Relaxed structures from a DFT study of As on Si's site at the Si core of the basal 30° Shockley partial in SiC (P63mc)

They can include metastable forms and reference structures, such as a clean host or a free molecule. Learned potentials proposed many of the starting structures, and made any amorphous part.

The defect in the dipole's cell (AsC448Si447, charge +1), relaxed in r2SCAN:
896
Lattice="19.1785 -20.1684 -0.681 18.2296 20.1684 0.7312 0 0 12.3107" pbc="T T T"
Si 11.868 0.266 0.047
Si 20.813 -2.202 0.134
C 15.394 -0.33 0.087
C 17.271 -17.958 0.191
Si 20.837 -17.332 0.195
C 20.887 -15.442 0.249
C 20.895 -5.354 0.243
Si 19.102 -4.73 0.23
C 19.05 -2.834 0.159
C 24.426 -2.802 0.186
Si 15.49 -2.219 0.194
Si 26.202 -2.172 0.204
C 15.553 -15.435 0.285
Si 19.115 -14.809 0.26
C 19.141 -12.913 0.291
C 24.501 -12.926 0.314
Si 15.587 -12.287 0.325
Si 20.926 -12.29 0.292
C 15.592 -10.404 0.325
C 20.932 -10.398 0.303
Si 17.369 -9.772 0.302
Si 22.713 -9.764 0.324
C 17.361 -7.879 0.285
C 22.705 -7.861 0.318
Si 15.582 -7.26 0.299
Si 20.917 -7.246 0.284
C 15.562 -5.376 0.272
Si 13.781 -4.755 0.312
Si 24.469 -4.704 0.279
C 13.742 -2.863 0.276
Si 10.249 -2.317 0.337
C 13.806 -12.903 0.364
C 10.257 -10.39 0.427
C 26.288 -10.403 0.385
Si 12.037 -9.772 0.376
C 12.033 -7.892 0.357
Si 10.253 -7.284 0.418
Si 26.284 -7.217 0.392
C 10.249 -5.413 0.422
C 26.28 -5.3 0.359
Si 28.071 -9.771 0.451
C 28.067 -7.856 0.477
Si 8.479 -4.784 0.496
Si 29.899 -4.709 0.545
C 8.486 -2.906 0.536
C 31.675 -5.353 0.597
C 29.944 -2.806 0.605
Si 8.667 0.248 0.592
C 3.22 -2.844 0.666
Si 4.999 -2.221 0.65
Si 31.763 -2.201 0.691
C 5.074 -0.327 0.749
C 31.895 -0.302 0.84
Si 3.326 0.313 0.777
Si 35.427 0.321 0.838
Si 30.184 0.349 0.929
C 3.426 2.203 0.873
Si 7.051 2.788 0.938
C 8.848 2.115 0.989
C 30.207 2.243 1.025
Si 33.745 2.847 0.961
C 7.09 4.686 0.996
Si 5.304 5.338 0.965
Si 7.112 7.859 1.041
Si 10.698 5.296 1.122
Si 32.022 5.378 1.069
C 10.69 7.212 1.124
Si 28.503 2.999 1.159
C 28.492 4.836 1.165
Si 26.707 5.428 1.243
C 26.708 7.299 1.232
Si 12.473 7.852 1.206
Si 28.488 7.909 1.173
C 12.465 9.753 1.216
Si 24.926 10.402 1.228
C 24.929 12.281 1.223
Si 12.475 12.918 1.248
C 24.995 2.253 1.316
C 12.498 4.684 1.259
C 23.181 4.754 1.322
Si 16.076 5.35 1.328
Si 21.4 5.375 1.343
C 16.053 7.246 1.284
C 21.384 7.265 1.31
Si 17.828 7.876 1.304
Si 23.152 7.899 1.285
C 17.819 9.765 1.292
C 23.15 9.777 1.266
Si 14.25 10.388 1.262
Si 19.597 10.399 1.292
C 14.254 12.29 1.282
C 19.604 12.292 1.3
Si 17.829 12.914 1.308
Si 23.159 12.91 1.27
C 17.854 14.804 1.339
C 23.174 14.792 1.301
Si 16.084 15.436 1.339
Si 21.411 15.431 1.337
C 14.341 2.19 1.423
C 19.705 2.215 1.428
Si 12.523 2.786 1.354
Si 17.915 2.837 1.427
Si 23.212 2.869 1.373
C 17.865 4.726 1.359
C 16.134 17.333 1.4
Si 17.926 17.963 1.417
C 23.332 -0.302 1.53
Si 19.801 0.321 1.535
Si 25.039 0.361 1.456
C 18.005 19.858 1.495
C 18.057 -0.322 1.575
Si 14.451 0.298 1.601
C 19.932 -17.959 1.72
Si 18.17 -17.328 1.739
C 16.393 -2.847 1.733
C 21.727 -2.824 1.696
Si 18.147 -2.211 1.687
Si 23.493 -2.19 1.693
C 12.662 -0.351 1.694
C 18.216 -15.44 1.793
Si 16.449 -14.804 1.824
Si 21.793 -14.815 1.797
C 21.819 -12.916 1.829
Si 18.253 -12.29 1.835
C 18.26 -10.402 1.84
Si 20.038 -9.768 1.839
C 14.694 -7.881 1.847
C 20.03 -7.872 1.825
Si 18.247 -7.253 1.817
C 18.224 -5.365 1.781
C 23.58 -5.335 1.82
Si 16.44 -4.739 1.793
Si 21.778 -4.721 1.776
C 27.205 -2.724 1.817
Si 12.827 -2.233 1.808
C 16.471 -12.913 1.855
Si 12.926 -12.271 1.914
Si 23.607 -12.294 1.851
C 12.928 -10.397 1.906
C 23.609 -10.396 1.869
Si 14.703 -9.77 1.867
Si 25.393 -9.762 1.914
C 25.387 -7.848 1.92
Si 12.913 -7.265 1.883
Si 23.596 -7.234 1.862
C 12.894 -5.379 1.867
Si 11.113 -4.757 1.944
Si 27.192 -4.665 1.905
Si 9.364 -9.772 1.975
C 9.362 -7.898 1.962
Si 7.589 -7.274 2.022
Si 28.967 -7.23 2.034
C 7.598 -5.4 2.045
C 11.067 -2.831 1.951
C 28.976 -5.32 2.051
Si 5.839 -4.749 2.105
Si 7.665 -2.258 2.117
Si 29.053 -2.172 2.144
Si 32.585 -4.727 2.161
C 5.876 -2.856 2.164
C 32.635 -2.828 2.229
Si 2.35 -2.209 2.216
C 7.826 -0.367 2.195
Si 34.437 -2.204 2.267
C 2.421 -0.314 2.293
Si 0.67 0.319 2.316
Si 6.026 0.288 2.277
C 29.267 -0.29 2.446
C 34.527 -0.308 2.367
Si 32.777 0.329 2.407
Si 27.642 0.547 2.431
C 6.125 2.175 2.445
Si 4.345 2.82 2.43
C 32.849 2.218 2.496
C 4.395 4.713 2.488
Si 9.781 2.727 2.62
Si 31.103 2.866 2.57
C 9.791 4.646 2.626
C 31.126 4.751 2.614
Si 8.001 5.309 2.559
C 8.008 7.222 2.585
C 27.618 2.362 2.697
Si 29.375 5.427 2.699
C 29.377 7.298 2.704
Si 9.793 7.848 2.653
C 9.787 9.755 2.68
Si 11.57 10.39 2.746
Si 25.844 2.924 2.827
C 25.828 4.791 2.798
Si 13.395 5.329 2.8
Si 24.051 5.4 2.846
C 13.376 7.231 2.76
C 24.043 7.282 2.821
Si 15.154 7.865 2.811
Si 20.492 7.886 2.846
Si 25.816 7.907 2.778
C 15.145 9.759 2.807
C 20.486 9.77 2.83
C 25.815 9.778 2.759
Si 16.926 10.393 2.829
Si 22.262 10.404 2.81
C 11.57 12.299 2.772
C 16.933 12.291 2.842
C 22.268 12.291 2.811
Si 15.155 12.913 2.831
Si 20.496 12.915 2.839
C 11.607 2.136 2.896
C 22.355 2.229 2.931
C 15.191 4.713 2.868
C 20.527 4.736 2.894
Si 18.743 5.362 2.89
C 18.721 7.255 2.85
C 15.18 14.806 2.862
C 20.517 14.801 2.87
Si 18.751 15.435 2.888
C 18.796 17.329 2.946
C 26.058 -0.247 2.986
C 17.037 2.206 2.976
Si 15.238 2.824 2.95
Si 20.571 2.849 2.953
C 15.403 -0.334 3.132
C 20.695 -0.313 3.094
Si 17.147 0.31 3.089
Si 22.435 0.336 3.052
C 19.048 -2.835 3.24
Si 20.81 -2.201 3.215
C 17.272 -17.957 3.269
Si 20.838 -17.333 3.271
C 20.888 -15.442 3.326
Si 19.115 -14.809 3.337
C 15.562 -5.376 3.347
C 20.895 -5.354 3.322
Si 19.102 -4.73 3.309
C 13.742 -2.867 3.333
C 24.448 -2.787 3.262
Si 15.49 -2.222 3.259
Si 26.234 -2.132 3.286
Si 11.791 0.255 3.295
C 15.554 -15.434 3.362
C 13.807 -12.903 3.442
C 19.141 -12.914 3.368
C 24.499 -12.923 3.392
Si 15.587 -12.287 3.401
Si 20.926 -12.29 3.369
C 15.592 -10.404 3.4
C 20.932 -10.398 3.38
Si 17.369 -9.772 3.379
Si 22.713 -9.765 3.402
C 12.033 -7.892 3.434
C 17.362 -7.88 3.361
C 22.705 -7.863 3.396
Si 15.582 -7.261 3.376
Si 20.916 -7.246 3.363
C 26.282 -5.301 3.435
Si 13.782 -4.757 3.384
Si 24.477 -4.695 3.357
C 10.256 -10.388 3.505
C 26.288 -10.403 3.462
Si 12.037 -9.772 3.452
Si 28.071 -9.771 3.529
Si 10.253 -7.285 3.486
Si 26.285 -7.216 3.469
C 10.248 -5.415 3.492
C 28.067 -7.856 3.554
Si 8.476 -4.789 3.585
Si 29.896 -4.705 3.627
C 8.474 -2.917 3.646
Si 10.229 -2.316 3.598
C 31.673 -5.352 3.675
C 3.221 -2.844 3.737
C 29.936 -2.803 3.692
Si 5 -2.221 3.72
Si 31.753 -2.192 3.774
C 5.083 -0.326 3.792
Si 3.33 0.312 3.835
Si 8.594 0.263 3.841
C 31.861 -0.295 3.931
Si 35.429 0.321 3.917
C 3.428 2.202 3.948
Si 30.112 0.353 4.01
Si 7.036 2.803 4.023
Si 33.745 2.847 4.04
Si 5.3 5.343 4.043
C 8.812 2.139 4.086
C 30.206 2.24 4.107
C 7.082 4.696 4.075
Si 32.022 5.377 4.148
Si 7.111 7.859 4.118
C 10.218 -0.506 4.16
Si 28.48 2.932 4.232
C 28.485 4.801 4.242
Si 10.7 5.297 4.197
C 10.691 7.212 4.2
C 12.503 4.688 4.33
Si 26.711 5.419 4.32
C 26.71 7.295 4.309
Si 12.473 7.851 4.283
Si 28.487 7.911 4.251
C 12.465 9.753 4.294
C 23.15 9.777 4.343
Si 14.249 10.388 4.339
Si 24.926 10.402 4.305
C 24.93 12.282 4.3
Si 12.474 12.919 4.326
Si 23.159 12.91 4.345
C 24.997 2.262 4.389
Si 12.537 2.796 4.426
Si 23.219 2.869 4.447
C 17.864 4.725 4.437
C 23.182 4.754 4.399
Si 16.075 5.348 4.406
Si 21.402 5.375 4.42
C 16.052 7.245 4.362
C 21.384 7.265 4.387
Si 17.827 7.876 4.382
Si 23.152 7.899 4.362
C 17.818 9.765 4.37
Si 19.597 10.399 4.37
C 14.254 12.29 4.36
C 19.604 12.292 4.378
Si 17.829 12.914 4.386
C 17.854 14.804 4.418
C 23.175 14.793 4.374
Si 16.084 15.436 4.417
Si 21.411 15.432 4.412
Si 25.105 0.373 4.504
C 14.357 2.191 4.495
C 19.703 2.215 4.507
Si 17.912 2.836 4.506
C 16.135 17.332 4.478
Si 17.926 17.963 4.495
C 23.362 -0.29 4.586
Si 19.792 0.32 4.616
C 18.005 19.858 4.575
C 18.04 -0.321 4.656
Si 14.536 0.298 4.663
C 19.935 -17.96 4.798
Si 18.171 -17.329 4.817
C 16.382 -2.843 4.811
C 21.733 -2.821 4.77
Si 18.14 -2.21 4.765
Si 23.502 -2.177 4.764
C 12.847 -0.366 4.751
C 18.216 -15.44 4.871
Si 16.449 -14.804 4.902
Si 21.79 -14.811 4.876
C 16.47 -12.912 4.933
C 21.817 -12.914 4.907
Si 18.253 -12.289 4.912
Si 23.606 -12.294 4.929
C 18.259 -10.402 4.918
C 23.61 -10.396 4.948
Si 14.708 -9.776 4.945
Si 20.038 -9.769 4.916
C 14.705 -7.894 4.925
C 20.029 -7.872 4.903
Si 18.245 -7.253 4.895
Si 23.597 -7.233 4.938
C 12.927 -5.418 4.945
C 18.221 -5.364 4.859
C 23.582 -5.335 4.894
Si 16.435 -4.738 4.871
Si 21.782 -4.719 4.852
C 27.197 -2.732 4.897
Si 12.873 -2.26 4.881
Si 12.925 -12.272 4.991
C 12.928 -10.396 4.984
Si 25.394 -9.762 4.992
C 9.365 -7.89 5.041
C 25.388 -7.847 4.998
Si 12.93 -7.285 4.961
Si 11.153 -4.837 5.018
Si 27.189 -4.663 4.983
C 11.167 -3.008 5.02
Si 9.365 -9.768 5.053
Si 7.588 -7.276 5.101
Si 28.966 -7.229 5.112
C 7.59 -5.405 5.125
C 28.974 -5.322 5.13
Si 5.829 -4.755 5.184
Si 32.586 -4.727 5.237
C 5.844 -2.869 5.243
Si 7.602 -2.25 5.199
Si 29.023 -2.152 5.223
C 32.638 -2.829 5.303
Si 2.356 -2.209 5.294
Si 34.437 -2.203 5.343
C 7.615 -0.357 5.296
C 2.439 -0.313 5.37
C 34.528 -0.307 5.44
Si 0.678 0.317 5.394
Si 5.929 0.304 5.369
C 29.16 -0.263 5.511
Si 32.778 0.33 5.472
C 6.101 2.189 5.525
Si 4.334 2.832 5.51
C 32.849 2.22 5.572
Si 31.101 2.866 5.641
C 4.388 4.721 5.566
Si 8.003 5.31 5.636
Si 9.799 2.74 5.687
C 9.797 4.653 5.702
C 31.127 4.752 5.69
C 8.008 7.222 5.663
Si 9.793 7.848 5.731
C 27.59 2.372 5.775
Si 29.373 5.423 5.763
C 13.374 7.229 5.839
C 29.377 7.296 5.777
C 9.787 9.755 5.757
C 25.816 9.78 5.836
Si 11.57 10.39 5.823
C 10.244 -0.515 5.9
Si 25.836 2.932 5.9
C 15.189 4.713 5.948
C 25.821 4.798 5.877
Si 13.393 5.325 5.881
Si 24.049 5.403 5.923
C 18.722 7.255 5.928
C 24.042 7.285 5.898
Si 15.154 7.864 5.889
Si 20.493 7.886 5.924
Si 25.817 7.907 5.854
C 15.144 9.758 5.884
C 20.487 9.771 5.907
Si 16.926 10.393 5.907
Si 22.262 10.404 5.887
C 11.57 12.299 5.85
C 16.933 12.29 5.92
C 22.269 12.292 5.889
Si 15.154 12.913 5.908
Si 20.497 12.916 5.917
C 15.18 14.806 5.94
C 20.519 14.802 5.948
C 25.948 -0.286 6.043
C 11.638 2.155 5.956
C 22.36 2.229 6.007
Si 15.234 2.823 6.031
Si 20.575 2.848 6.03
C 20.528 4.735 5.971
Si 18.744 5.361 5.967
Si 18.752 15.436 5.966
C 18.799 17.331 6.024
Si 22.453 0.336 6.115
Si 27.589 0.553 6.14
C 17.035 2.206 6.058
C 15.394 -0.33 6.243
C 20.706 -0.312 6.166
Si 11.868 0.265 6.202
Si 17.143 0.311 6.187
C 17.27 -17.958 6.347
C 19.051 -2.834 6.314
C 24.431 -2.801 6.341
Si 15.49 -2.219 6.349
Si 20.814 -2.201 6.289
Si 20.837 -17.332 6.351
C 15.552 -15.435 6.441
C 20.887 -15.442 6.404
Si 19.115 -14.808 6.415
C 19.141 -12.913 6.446
Si 20.926 -12.29 6.447
C 17.361 -7.879 6.44
Si 20.917 -7.245 6.44
C 15.562 -5.376 6.427
C 20.896 -5.354 6.398
Si 19.103 -4.73 6.385
Si 24.472 -4.699 6.434
C 13.741 -2.863 6.431
Si 26.206 -2.141 6.352
C 13.805 -12.904 6.519
C 24.502 -12.926 6.47
Si 15.586 -12.287 6.48
C 15.592 -10.404 6.481
C 20.932 -10.398 6.458
C 26.288 -10.403 6.54
Si 12.037 -9.773 6.531
Si 17.369 -9.772 6.458
Si 22.713 -9.764 6.479
C 12.033 -7.892 6.512
C 22.706 -7.861 6.473
Si 15.582 -7.261 6.454
Si 26.285 -7.215 6.548
C 26.28 -5.3 6.514
Si 13.781 -4.755 6.467
Si 10.249 -2.317 6.493
C 10.257 -10.391 6.583
Si 28.071 -9.77 6.606
C 28.067 -7.856 6.632
Si 10.253 -7.284 6.573
C 10.249 -5.413 6.577
Si 8.479 -4.784 6.651
Si 29.897 -4.703 6.698
C 8.486 -2.906 6.691
Si 8.667 0.248 6.747
C 31.674 -5.351 6.752
C 3.22 -2.845 6.821
C 29.94 -2.802 6.758
Si 4.999 -2.221 6.806
Si 31.756 -2.194 6.844
C 5.074 -0.327 6.904
Si 3.326 0.313 6.933
C 31.879 -0.298 6.992
Si 35.424 0.321 6.993
C 3.426 2.203 7.029
Si 30.145 0.345 7.062
C 8.848 2.115 7.145
Si 7.051 2.788 7.093
Si 33.743 2.846 7.116
Si 5.304 5.338 7.12
C 30.202 2.242 7.179
C 7.09 4.686 7.151
Si 32.02 5.377 7.224
Si 7.112 7.859 7.196
Si 28.482 2.974 7.293
C 28.49 4.827 7.318
Si 10.698 5.296 7.278
C 10.69 7.212 7.279
Si 28.487 7.907 7.327
C 12.498 4.684 7.414
Si 26.709 5.424 7.395
C 16.053 7.246 7.439
C 26.708 7.298 7.387
Si 12.473 7.852 7.361
Si 23.152 7.899 7.44
C 12.465 9.753 7.371
C 17.819 9.765 7.448
C 23.15 9.777 7.421
Si 14.249 10.388 7.417
Si 19.597 10.399 7.448
Si 24.926 10.401 7.383
C 14.254 12.29 7.437
C 24.929 12.281 7.379
Si 12.474 12.92 7.403
Si 23.159 12.91 7.425
C 24.998 2.252 7.47
Si 12.523 2.786 7.51
Si 23.22 2.867 7.526
C 17.866 4.726 7.514
C 23.182 4.753 7.477
Si 16.076 5.35 7.483
Si 21.402 5.374 7.498
C 21.384 7.264 7.465
Si 17.828 7.876 7.46
C 19.604 12.292 7.455
Si 17.829 12.914 7.464
C 17.854 14.804 7.495
C 23.174 14.792 7.456
Si 16.083 15.437 7.494
Si 21.411 15.431 7.492
Si 25.069 0.354 7.589
C 14.34 2.19 7.578
C 19.706 2.215 7.583
Si 17.915 2.837 7.582
C 16.133 17.333 7.555
Si 17.925 17.963 7.572
C 18.058 -0.322 7.73
C 23.342 -0.298 7.682
Si 19.803 0.32 7.69
C 18.003 19.859 7.651
Si 18.148 -2.211 7.841
Si 23.497 -2.184 7.844
C 12.662 -0.351 7.85
Si 14.451 0.298 7.756
C 19.932 -17.959 7.875
Si 18.169 -17.328 7.894
C 18.216 -15.44 7.949
C 18.225 -5.365 7.936
Si 16.44 -4.739 7.948
Si 21.78 -4.72 7.931
C 16.393 -2.847 7.888
C 21.729 -2.823 7.851
Si 16.449 -14.804 7.979
Si 21.793 -14.815 7.953
C 16.471 -12.913 8.01
C 21.819 -12.916 7.984
Si 18.253 -12.29 7.99
Si 23.607 -12.294 8.006
C 18.26 -10.402 7.995
C 23.61 -10.396 8.024
Si 14.703 -9.77 8.022
Si 20.038 -9.768 7.994
C 14.694 -7.881 8.002
C 20.03 -7.872 7.98
Si 12.913 -7.265 8.039
Si 18.247 -7.253 7.972
Si 23.596 -7.233 8.017
C 12.894 -5.379 8.023
C 23.581 -5.335 7.975
C 27.207 -2.72 7.972
Si 12.827 -2.234 7.963
Si 12.925 -12.273 8.069
C 12.927 -10.398 8.062
Si 9.364 -9.772 8.13
Si 25.393 -9.762 8.069
C 9.362 -7.898 8.117
C 25.387 -7.848 8.076
Si 11.113 -4.757 8.099
Si 27.191 -4.658 8.059
C 11.067 -2.832 8.106
Si 7.589 -7.275 8.177
Si 28.966 -7.228 8.189
C 7.598 -5.4 8.201
C 28.976 -5.319 8.206
Si 5.839 -4.749 8.261
Si 32.584 -4.725 8.314
C 5.876 -2.856 8.319
Si 7.665 -2.258 8.273
Si 29.051 -2.163 8.297
C 32.633 -2.826 8.382
Si 2.349 -2.208 8.371
Si 34.435 -2.203 8.421
C 7.827 -0.366 8.351
C 2.42 -0.314 8.449
Si 6.026 0.288 8.432
C 34.521 -0.307 8.521
Si 0.669 0.319 8.471
Si 27.632 0.55 8.499
C 29.271 -0.293 8.608
Si 32.767 0.329 8.555
C 6.125 2.175 8.6
Si 4.345 2.82 8.585
C 4.395 4.713 8.643
C 32.846 2.218 8.651
Si 31.098 2.865 8.716
Si 8.001 5.309 8.715
C 8.008 7.222 8.74
Si 9.78 2.727 8.775
C 9.791 4.646 8.781
C 31.125 4.75 8.769
Si 29.372 5.423 8.846
Si 9.793 7.848 8.808
C 9.787 9.755 8.835
C 27.618 2.368 8.859
C 13.376 7.231 8.916
C 29.376 7.296 8.859
Si 25.816 7.907 8.932
C 25.815 9.778 8.914
Si 11.57 10.39 8.901
C 11.57 12.3 8.927
Si 25.85 2.923 8.976
C 15.191 4.713 9.023
C 20.527 4.736 9.049
C 25.827 4.792 8.953
Si 13.395 5.329 8.955
Si 18.743 5.361 9.045
Si 24.051 5.4 8.999
C 18.721 7.255 9.006
C 24.043 7.282 8.976
Si 15.154 7.865 8.966
Si 20.493 7.885 9.001
C 15.145 9.759 8.962
C 20.486 9.77 8.985
Si 16.926 10.394 8.984
Si 22.262 10.404 8.965
C 16.933 12.291 8.998
C 22.268 12.291 8.966
Si 15.154 12.913 8.986
Si 20.496 12.915 8.994
C 15.179 14.807 9.017
C 20.517 14.801 9.025
Si 18.751 15.435 9.043
C 26.053 -0.247 9.147
C 11.607 2.136 9.052
C 17.037 2.206 9.131
C 22.356 2.229 9.085
Si 15.238 2.824 9.105
Si 20.573 2.849 9.108
C 18.796 17.329 9.101
C 20.697 -0.312 9.248
Si 17.147 0.31 9.244
Si 22.438 0.335 9.198
C 15.403 -0.335 9.287
C 17.271 -17.957 9.424
Si 20.838 -17.333 9.426
C 19.049 -2.835 9.395
C 24.447 -2.788 9.417
Si 15.49 -2.223 9.414
Si 20.81 -2.201 9.368
Si 26.232 -2.121 9.432
C 15.553 -15.435 9.518
C 20.888 -15.442 9.482
Si 19.115 -14.809 9.492
C 19.141 -12.914 9.524
C 24.499 -12.923 9.547
Si 20.926 -12.29 9.524
C 20.932 -10.398 9.536
Si 17.369 -9.772 9.535
C 17.362 -7.88 9.516
Si 15.582 -7.261 9.532
Si 20.917 -7.246 9.518
C 15.563 -5.376 9.502
C 20.895 -5.354 9.477
Si 13.782 -4.758 9.539
Si 19.102 -4.73 9.464
Si 24.477 -4.693 9.511
C 13.742 -2.867 9.488
Si 11.791 0.255 9.451
C 13.806 -12.903 9.597
Si 15.587 -12.287 9.556
C 15.592 -10.404 9.555
C 26.288 -10.403 9.618
Si 12.037 -9.772 9.607
Si 22.713 -9.765 9.557
C 12.033 -7.892 9.589
C 22.705 -7.863 9.551
Si 10.253 -7.285 9.641
Si 26.285 -7.215 9.624
C 10.248 -5.415 9.647
C 26.283 -5.299 9.59
C 10.257 -10.388 9.661
Si 28.071 -9.77 9.684
C 28.067 -7.856 9.709
Si 8.476 -4.789 9.74
C 31.674 -5.352 9.83
Si 29.897 -4.708 9.779
C 8.474 -2.916 9.802
C 29.938 -2.806 9.846
Si 10.229 -2.316 9.754
C 3.221 -2.844 9.893
Si 5 -2.221 9.875
Si 31.754 -2.193 9.929
C 5.083 -0.326 9.947
Si 3.33 0.312 9.99
Si 8.594 0.264 9.997
C 31.862 -0.296 10.09
Si 35.427 0.321 10.07
Si 30.118 0.36 10.138
C 3.428 2.202 10.103
C 8.812 2.139 10.241
Si 7.036 2.803 10.179
Si 33.744 2.847 10.192
C 7.082 4.696 10.231
Si 5.3 5.343 10.198
C 10.218 -0.506 10.316
C 30.206 2.241 10.264
Si 32.022 5.378 10.301
Si 7.111 7.859 10.274
Si 28.486 2.94 10.363
C 28.485 4.805 10.402
Si 10.7 5.297 10.352
C 10.691 7.212 10.356
Si 12.473 7.851 10.439
Si 28.487 7.911 10.405
C 12.465 9.753 10.449
C 24.998 2.262 10.545
C 12.503 4.689 10.485
Si 26.71 5.421 10.471
C 16.052 7.245 10.517
C 21.384 7.265 10.542
C 26.709 7.296 10.465
Si 17.827 7.876 10.537
Si 23.152 7.9 10.516
C 17.818 9.765 10.525
C 23.15 9.777 10.498
Si 14.25 10.388 10.495
Si 19.597 10.399 10.526
Si 24.926 10.402 10.46
C 14.254 12.29 10.515
C 19.604 12.292 10.533
C 24.93 12.282 10.455
Si 12.474 12.919 10.481
Si 17.829 12.914 10.542
Si 23.159 12.91 10.501
C 23.175 14.793 10.529
Si 25.089 0.374 10.632
C 14.357 2.191 10.65
Si 12.536 2.796 10.581
Si 23.216 2.869 10.601
C 17.864 4.725 10.592
C 23.182 4.754 10.554
Si 16.075 5.348 10.561
Si 21.401 5.375 10.575
C 17.854 14.804 10.573
Si 16.084 15.436 10.572
Si 21.411 15.432 10.568
C 16.134 17.332 10.632
Si 17.926 17.963 10.65
C 23.357 -0.292 10.743
C 19.703 2.215 10.662
Si 17.912 2.836 10.661
C 18.004 19.858 10.729
C 18.04 -0.321 10.811
Si 14.536 0.297 10.818
Si 19.792 0.32 10.769
C 21.731 -2.822 10.926
Si 18.14 -2.21 10.92
Si 23.498 -2.18 10.914
C 12.847 -0.367 10.906
C 19.935 -17.96 10.953
Si 18.171 -17.329 10.972
C 18.216 -15.44 11.026
Si 21.79 -14.811 11.031
Si 18.245 -7.253 11.05
C 18.221 -5.364 11.014
C 23.582 -5.336 11.049
Si 16.435 -4.738 11.027
Si 21.781 -4.72 11.007
C 16.382 -2.843 10.967
Si 12.873 -2.261 11.037
Si 16.449 -14.804 11.057
C 16.47 -12.912 11.088
C 21.817 -12.914 11.062
Si 12.926 -12.271 11.146
Si 18.253 -12.289 11.068
Si 23.606 -12.294 11.085
C 12.929 -10.396 11.139
C 18.259 -10.402 11.073
C 23.61 -10.396 11.103
Si 14.708 -9.776 11.1
Si 20.038 -9.769 11.072
Si 25.394 -9.762 11.147
C 14.705 -7.894 11.08
C 20.029 -7.872 11.058
Si 12.93 -7.285 11.116
Si 23.596 -7.234 11.092
C 12.928 -5.419 11.1
Si 27.19 -4.667 11.137
C 27.198 -2.728 11.055
Si 9.366 -9.768 11.208
C 9.365 -7.89 11.196
C 25.388 -7.847 11.153
Si 11.154 -4.837 11.173
C 11.168 -3.008 11.176
Si 7.588 -7.276 11.257
Si 28.966 -7.23 11.267
C 7.59 -5.405 11.281
C 28.975 -5.322 11.285
Si 5.829 -4.755 11.339
Si 32.586 -4.728 11.391
C 5.844 -2.869 11.398
Si 7.602 -2.25 11.354
Si 2.357 -2.209 11.449
Si 29.03 -2.18 11.376
C 32.639 -2.83 11.458
Si 34.439 -2.203 11.498
C 7.615 -0.357 11.451
C 2.439 -0.313 11.525
Si 0.678 0.317 11.548
Si 5.929 0.304 11.524
C 34.53 -0.307 11.595
Si 32.784 0.331 11.625
C 29.209 -0.28 11.679
C 6.101 2.189 11.68
C 32.851 2.22 11.728
Si 4.334 2.832 11.665
C 4.388 4.721 11.721
Si 9.8 2.74 11.842
Si 31.106 2.868 11.793
C 31.127 4.752 11.846
Si 8.003 5.31 11.792
C 8.008 7.223 11.818
C 27.592 2.413 11.941
C 9.797 4.653 11.858
Si 29.376 5.428 11.917
C 29.378 7.298 11.933
Si 9.793 7.848 11.886
C 9.787 9.755 11.913
C 25.821 4.802 12.033
Si 13.393 5.326 12.036
C 13.374 7.229 11.995
Si 15.154 7.864 12.044
Si 25.817 7.909 12.009
C 15.144 9.758 12.04
C 25.816 9.78 11.991
Si 11.57 10.39 11.979
Si 22.262 10.404 12.042
C 11.57 12.299 12.005
C 22.269 12.292 12.044
C 10.244 -0.515 12.055
C 11.638 2.155 12.111
Si 25.813 2.945 12.056
C 15.189 4.713 12.104
C 20.528 4.736 12.126
Si 18.744 5.361 12.123
Si 24.045 5.406 12.078
C 18.722 7.255 12.083
C 24.042 7.286 12.054
Si 20.493 7.886 12.079
C 20.487 9.771 12.063
Si 16.926 10.393 12.062
C 16.933 12.29 12.075
Si 15.155 12.912 12.064
Si 20.497 12.916 12.072
C 15.181 14.806 12.095
C 20.519 14.802 12.103
Si 18.752 15.436 12.121
C 25.901 -0.301 12.205
C 17.035 2.206 12.213
C 22.358 2.229 12.162
Si 15.234 2.823 12.186
Si 20.573 2.848 12.185
C 18.799 17.331 12.178
C 20.704 -0.313 12.322
Si 17.142 0.311 12.342
Si 22.447 0.337 12.268
As 27.593 0.546 12.325
